Relaxed structures: Fm-3m Yb(100) on I41/a BaMoO4(001)

2 cells of Yb(100) on 1 of BaMoO4(001), with [010] along [100]; the film is strained by +4.5% and +4.5% in the plane and −9.4% along its normal. The learned potential PET-MAD placed the film on the substrate, for up to three pairs of terminations. DFT then relaxed up to 6 Å on each side of the interface, with the rest of the substrate held and the rest of the film rigid, and the same atoms of each slab alone.

The interface (Ba6Mo6O24Yb10), relaxed in r2SCAN+rVV10:
46
Lattice="5.5882 0 0 0 5.5882 0 0 0 43.2" pbc="T T F"
O 4.354 2.029 6.595
O 1.219 3.564 6.594
Ba 2.793 5.587 7.531
Mo 5.584 2.792 7.586
O 0.779 1.482 8.524
O 4.805 4.098 8.533
O 3.495 1.492 9.696
O 2.093 4.094 9.696
Ba 5.588 0.001 10.675
Mo 2.795 2.794 10.678
O 1.496 2.102 11.669
O 4.093 3.486 11.669
O 4.093 0.692 12.84
O 1.496 4.896 12.84
Mo 2.794 0 13.833
Ba 0 2.794 13.833
O 2.102 1.299 14.825
O 3.486 4.29 14.825
O 4.896 1.299 15.996
O 0.692 4.29 15.996
Mo 0 0 16.989
Ba 2.794 2.794 16.989
O 1.299 0.692 17.982
O 4.29 4.896 17.982
O 4.29 2.102 19.153
O 1.299 3.486 19.153
Mo 0.001 2.791 20.13
Ba 2.83 0.079 20.215
O 0.662 1.482 21.125
O 4.937 4.123 21.105
O 3.387 1.495 22.581
Ba 5.505 5.521 23.244
O 2.987 4.239 23.767
Mo 2.956 2.4 24.074
O 1.613 1.266 24.89
Yb 2.717 5.112 25.828
Yb 5.491 2.278 25.966
O 3.369 2.969 26.086
Yb 2.761 2.397 28.121
Yb 5.533 5.131 28.303
Yb 5.547 2.368 30.542
Yb 2.753 5.162 30.542
Yb 2.756 2.364 33.216
Yb 5.55 5.158 33.216
Yb 5.558 2.362 35.88
Yb 2.763 5.156 35.88

The strained slab of Fm-3m Yb(100) alone (Yb10), relaxed in r2SCAN+rVV10:
10
Lattice="5.5882 0 0 0 5.5882 0 0 0 24" pbc="T T F"
Yb 0.001 2.451 7.231
Yb 2.795 5.245 7.231
Yb 2.794 2.452 9.626
Yb 0 5.246 9.626
Yb 5.588 2.452 12.018
Yb 2.793 5.246 12.018
Yb 2.797 2.448 14.692
Yb 0.003 5.242 14.692
Yb 0.01 2.446 17.356
Yb 2.804 5.24 17.356
